Relaxed structures: P63/mmc BaAgP(0001) on C2/c MgGeO3(110)

6 cells of BaAgP(0001) on 3 of MgGeO3(110), with [2-1-10] along [1-1-2]; the film is strained by +0.1% and −4.6% in the plane and +2.2% along its normal. The learned potential PET-MAD placed the film on the substrate, for up to three pairs of terminations. DFT then relaxed up to 6 Å on each side of the interface, with the rest of the substrate held and the rest of the film rigid, and the same atoms of each slab alone.

The interface (30 Ag, 30 Ba, 36 Ge, 36 Mg, 108 O and 30 P atoms), relaxed in r2SCAN+rVV10:
270
Lattice="-6.0122 6.4606 0 -9.4238 -6.4606 0 0 0 57.6" pbc="T T F"
O -10.999 -0.137 7.191
O -5.854 -0.137 7.191
O -0.708 -0.137 7.191
Mg -10.835 -4.929 7.849
O -11.588 -3.035 7.822
O -6.442 -3.035 7.822
Mg -11.702 1.532 7.849
Mg -6.556 1.532 7.849
O -7.309 3.426 7.822
Ge -10.913 -1.479 8.214
Ge -5.767 -1.479 8.214
Ge -6.634 4.982 8.214
O -13.422 1.023 8.551
O -8.276 1.024 8.551
O -3.131 1.023 8.551
O -9.188 -1.76 8.799
O -4.043 -1.76 8.799
O -4.91 4.701 8.799
Mg -8.069 -3.598 8.978
Mg -8.936 2.863 8.978
Mg -3.791 2.863 8.978
O -9.816 -4.49 9.484
O -10.683 1.97 9.484
O -5.538 1.97 9.484
Ge -13.492 -0.352 9.576
Ge -8.346 -0.352 9.576
Ge -3.201 -0.352 9.576
O -11.802 -1 9.775
O -6.656 -1 9.775
O -1.511 -1 9.775
O -7.128 -3.638 10.792
O -7.995 2.823 10.792
O -2.849 2.823 10.792
Ge -10.581 -4.221 10.987
Ge -11.448 2.24 10.987
Ge -6.303 2.24 10.987
O -14.206 -0.063 11.11
O -9.06 -0.063 11.11
O -3.915 -0.063 11.11
O -9.713 -2.8 11.666
O -4.568 -2.8 11.666
Mg -10.758 -0.898 11.733
Mg -5.613 -0.898 11.733
O -5.435 3.661 11.666
Mg -6.479 5.563 11.733
Ge -8.026 -3.056 12.237
O -11.55 0.991 12.185
O -6.404 0.991 12.185
O -1.259 0.991 12.185
Ge -8.893 3.405 12.237
Ge -3.748 3.405 12.237
O -12.419 -1.595 12.648
O -7.274 -1.595 12.648
O -8.141 4.865 12.648
Mg -13.311 0.201 12.944
Mg -8.166 0.201 12.944
Mg -3.02 0.201 12.944
O -8.118 -4.364 13.371
O -8.985 2.096 13.371
O -3.839 2.096 13.371
O -9.919 -0.582 13.698
O -4.774 -0.582 13.698
O -5.641 5.879 13.698
Mg -9.871 -5.147 14.124
Mg -10.738 1.313 14.124
Mg -5.593 1.313 14.124
O -10.763 -3.351 14.421
O -5.618 -3.351 14.421
O -6.485 3.11 14.421
Ge -10.013 -1.879 14.857
Ge -4.868 -1.879 14.857
O -12.492 0.516 14.862
O -7.347 0.516 14.862
O -2.201 0.516 14.862
Ge -5.735 4.582 14.857
Mg -7.299 -4.063 15.274
Mg -8.165 2.398 15.274
Mg -3.02 2.398 15.274
O -8.311 -2.152 15.412
O -3.166 -2.152 15.412
O -4.033 4.308 15.412
O -8.979 -4.956 15.935
O -9.846 1.504 15.935
O -4.701 1.504 15.935
Ge -12.586 -0.717 16.088
Ge -7.441 -0.717 16.088
Ge -2.295 -0.717 16.088
O -10.884 -1.288 16.329
O -5.739 -1.288 16.329
O -6.605 5.173 16.329
O -11.431 -4.037 17.189
O -6.286 -4.037 17.189
O -7.153 2.424 17.189
Ge -9.729 -4.607 17.43
Ge -10.596 1.853 17.43
Ge -5.451 1.853 17.43
O -13.336 -0.368 17.584
O -8.19 -0.368 17.584
O -3.045 -0.368 17.584
O -8.859 -3.172 18.106
O -9.726 3.288 18.106
O -4.58 3.288 18.106
Mg -9.871 -1.262 18.244
Mg -4.726 -1.262 18.244
Mg -5.593 5.199 18.244
O -9.823 -5.84 18.657
Ge -7.157 -3.446 18.662
O -10.69 0.62 18.657
O -5.545 0.62 18.657
Ge -8.024 3.015 18.662
Ge -2.878 3.015 18.662
O -11.552 -1.974 19.097
O -6.407 -1.974 19.097
O -7.274 4.487 19.097
Mg -12.444 -0.178 19.394
Mg -7.299 -0.178 19.394
Mg -2.153 -0.178 19.394
O -7.251 -4.743 19.82
O -8.118 1.718 19.82
O -2.972 1.718 19.82
O -14.198 -0.96 20.147
O -9.052 -0.96 20.147
O -3.907 -0.96 20.147
Mg -9.004 -5.526 20.574
Mg -9.871 0.935 20.574
Mg -4.726 0.935 20.574
O -10.78 2.714 20.849
O -9.91 -3.74 20.855
O -5.64 2.714 20.854
Ge -9.147 -2.278 21.277
Ge -4.017 -2.28 21.27
O -11.628 0.136 21.34
O -1.34 0.138 21.316
Ge -4.871 4.176 21.267
O -6.494 0.14 21.351
Mg -2.149 2.019 21.741
Mg -12.427 2.032 21.757
Mg -7.304 2.017 21.76
O -12.61 -2.549 21.872
O -7.47 -2.536 21.898
O -8.342 3.903 21.862
O -8.085 -5.278 22.403
O -8.988 1.163 22.443
O -3.837 1.174 22.414
Ge -11.726 -1.122 22.529
Ge -7.457 5.333 22.493
Ge -6.595 -1.105 22.558
O -4.898 -1.702 22.74
O -5.762 4.756 22.735
O -10.031 -1.71 22.756
O -10.502 -4.391 23.743
O -11.415 2.109 23.778
O -6.272 2.108 23.767
Ge -8.758 -4.968 23.943
Ge -4.572 1.46 23.936
O -2.212 -0.825 24.005
Ge -9.718 1.464 23.967
O -12.462 -0.878 24.065
O -7.315 -0.835 24.1
Mg -3.952 -1.702 24.537
Mg -4.794 4.715 24.543
Mg -9.067 -1.705 24.564
O -3.721 2.868 24.739
O -7.968 -3.575 24.817
O -8.9 2.887 24.792
O -14.795 0.126 25.002
O -9.755 0.118 25.084
O -4.594 0.14 25.054
Ge -11.419 -3.881 25.231
Ge -7.144 2.63 25.302
Ge -6.215 -3.811 25.362
Mg -1.113 -0.371 25.523
Mg -11.537 -0.415 25.716
O -6.455 4.184 25.714
O -10.701 -2.354 25.775
O -5.507 -2.268 25.766
Mg -6.322 -0.387 25.771
O -7.167 1.293 26.389
O -1.807 1.275 26.386
O -11.941 1.355 26.453
Ba -9.476 1.37 28.02
Ba -10.484 -3.261 28.389
Ba -2.481 -0.738 28.458
P -11.325 -0.53 30.015
Ag -13.177 -2.32 30.114
Ag -12.051 1.953 30.103
P -4.208 -2.672 30.243
Ag -4.966 -0.162 30.227
Ag -8.872 -1.238 30.297
Ag -7.757 3.053 30.308
P -3.058 1.641 30.408
Ag -9.98 -5.596 30.489
P -7.264 0.617 30.517
P -6.091 4.888 30.534
P -8.329 -3.712 30.665
Ba -9.654 1.3 32.537
Ba -10.764 -2.994 32.605
Ba -6.541 -1.946 32.575
Ba -2.489 -0.878 32.626
Ba -13.638 0.174 32.564
Ba -5.426 2.365 32.57
P -10.101 -5.557 34.889
Ag -8.352 -3.739 34.89
Ag -4.208 -2.663 34.89
P -13.107 -2.327 34.889
P -8.963 -1.25 34.889
Ag -11.358 -0.509 34.89
P -4.82 -0.173 34.889
Ag -7.215 0.568 34.89
Ag -3.071 1.645 34.89
P -11.969 1.98 34.889
P -7.826 3.057 34.889
Ag -6.077 4.875 34.89
Ba -10.729 -3.027 37.155
Ba -6.586 -1.95 37.155
Ba -2.442 -0.873 37.155
Ba -13.735 0.203 37.155
Ba -9.592 1.28 37.155
Ba -5.449 2.357 37.155
Ag -10.1 -5.547 39.419
P -8.354 -3.731 39.421
P -4.211 -2.655 39.421
Ag -13.107 -2.317 39.419
Ag -8.963 -1.24 39.419
P -11.36 -0.501 39.421
Ag -4.82 -0.163 39.419
P -7.217 0.576 39.421
P -3.074 1.652 39.421
Ag -11.969 1.99 39.419
Ag -7.826 3.067 39.419
P -6.08 4.883 39.421
Ba -10.729 -3.029 41.687
Ba -6.586 -1.952 41.687
Ba -2.443 -0.876 41.687
Ba -13.736 0.201 41.687
Ba -9.592 1.278 41.687
Ba -5.449 2.355 41.687
P -10.101 -5.557 43.953
Ag -8.352 -3.739 43.955
Ag -4.208 -2.663 43.955
P -13.107 -2.327 43.953
P -8.963 -1.25 43.953
Ag -11.358 -0.509 43.955
P -4.82 -0.173 43.953
Ag -7.215 0.568 43.955
Ag -3.071 1.645 43.955
P -11.969 1.98 43.953
P -7.826 3.057 43.953
Ag -6.077 4.875 43.955
Ba -10.669 -3.03 46.221
Ba -6.642 -1.934 46.21
Ba -2.383 -0.877 46.221
Ba -13.792 0.219 46.21
Ba -9.532 1.277 46.221
Ba -5.505 2.373 46.21
P -4.231 -2.639 48.199
P -11.38 -0.485 48.199
P -3.094 1.668 48.199
Ag -13.01 -2.344 48.401
Ag -4.724 -0.19 48.401
Ag -11.873 1.963 48.401
Ag -10.22 -5.533 48.687
P -8.351 -3.754 48.689
Ag -9.083 -1.226 48.687
P -7.213 0.553 48.689
Ag -7.946 3.081 48.687
P -6.076 4.86 48.689
Ba -6.441 -2 50.382
Ba -13.59 0.153 50.382
Ba -5.304 2.307 50.382

The strained slab of P63/mmc BaAgP(0001) alone (30 Ag, 30 Ba and 30 P atoms), relaxed in r2SCAN+rVV10:
90
Lattice="-6.0122 6.4606 0 -9.4238 -6.4606 0 0 0 35.84" pbc="T T F"
Ba -10.577 -3.09 6.955
Ba -2.29 -0.937 6.954
Ba -9.439 1.216 6.955
P -4.199 -2.693 8.628
P -11.348 -0.539 8.628
P -3.062 1.614 8.628
Ag -13.214 -2.321 8.656
Ag -4.928 -0.167 8.656
Ag -12.077 1.986 8.656
Ag -9.999 -5.588 8.93
Ag -8.861 -1.281 8.931
Ag -7.724 3.026 8.931
P -8.367 -3.731 9.127
P -7.231 0.576 9.127
P -6.093 4.883 9.126
Ba -10.778 -3.031 11.13
Ba -6.519 -1.97 11.097
Ba -2.492 -0.877 11.129
Ba -13.668 0.183 11.097
Ba -9.642 1.276 11.13
Ba -5.382 2.337 11.097
P -10.095 -5.568 13.388
Ag -8.346 -3.751 13.389
Ag -4.203 -2.674 13.389
P -13.101 -2.338 13.388
P -8.958 -1.261 13.388
Ag -11.352 -0.521 13.389
P -4.814 -0.185 13.388
Ag -7.209 0.556 13.389
Ag -3.066 1.633 13.389
P -11.964 1.969 13.388
P -7.821 3.046 13.388
Ag -6.072 4.863 13.389
Ba -10.723 -3.038 15.654
Ba -6.58 -1.961 15.654
Ba -2.437 -0.885 15.654
Ba -13.73 0.192 15.654
Ba -9.586 1.269 15.654
Ba -5.443 2.345 15.654
Ag -10.095 -5.559 17.918
P -8.349 -3.743 17.92
P -4.205 -2.666 17.92
Ag -13.101 -2.328 17.918
Ag -8.958 -1.252 17.918
P -11.355 -0.512 17.92
Ag -4.814 -0.175 17.918
P -7.211 0.564 17.92
P -3.068 1.641 17.92
Ag -11.964 1.979 17.918
Ag -7.821 3.055 17.918
P -6.074 4.871 17.92
Ba -10.724 -3.041 20.186
Ba -6.581 -1.964 20.186
Ba -2.437 -0.887 20.186
Ba -13.73 0.19 20.186
Ba -9.587 1.266 20.186
Ba -5.443 2.343 20.186
P -10.095 -5.568 22.452
Ag -8.346 -3.751 22.453
Ag -4.203 -2.674 22.453
P -13.101 -2.338 22.452
P -8.958 -1.261 22.452
Ag -11.352 -0.521 22.453
P -4.814 -0.185 22.452
Ag -7.209 0.556 22.453
Ag -3.066 1.633 22.453
P -11.964 1.969 22.452
P -7.821 3.046 22.452
Ag -6.072 4.863 22.453
Ba -10.664 -3.042 24.72
Ba -6.636 -1.946 24.709
Ba -2.377 -0.888 24.72
Ba -13.786 0.208 24.709
Ba -9.526 1.265 24.72
Ba -5.499 2.361 24.709
P -4.225 -2.651 26.698
P -11.375 -0.497 26.698
P -3.088 1.657 26.698
Ag -13.005 -2.355 26.899
Ag -4.718 -0.202 26.899
Ag -11.868 1.952 26.899
Ag -10.215 -5.545 27.186
P -8.345 -3.765 27.188
Ag -9.078 -1.238 27.186
P -7.208 0.542 27.188
Ag -7.941 3.069 27.186
P -6.071 4.849 27.188
Ba -6.435 -2.012 28.881
Ba -13.585 0.142 28.881
Ba -5.298 2.295 28.881
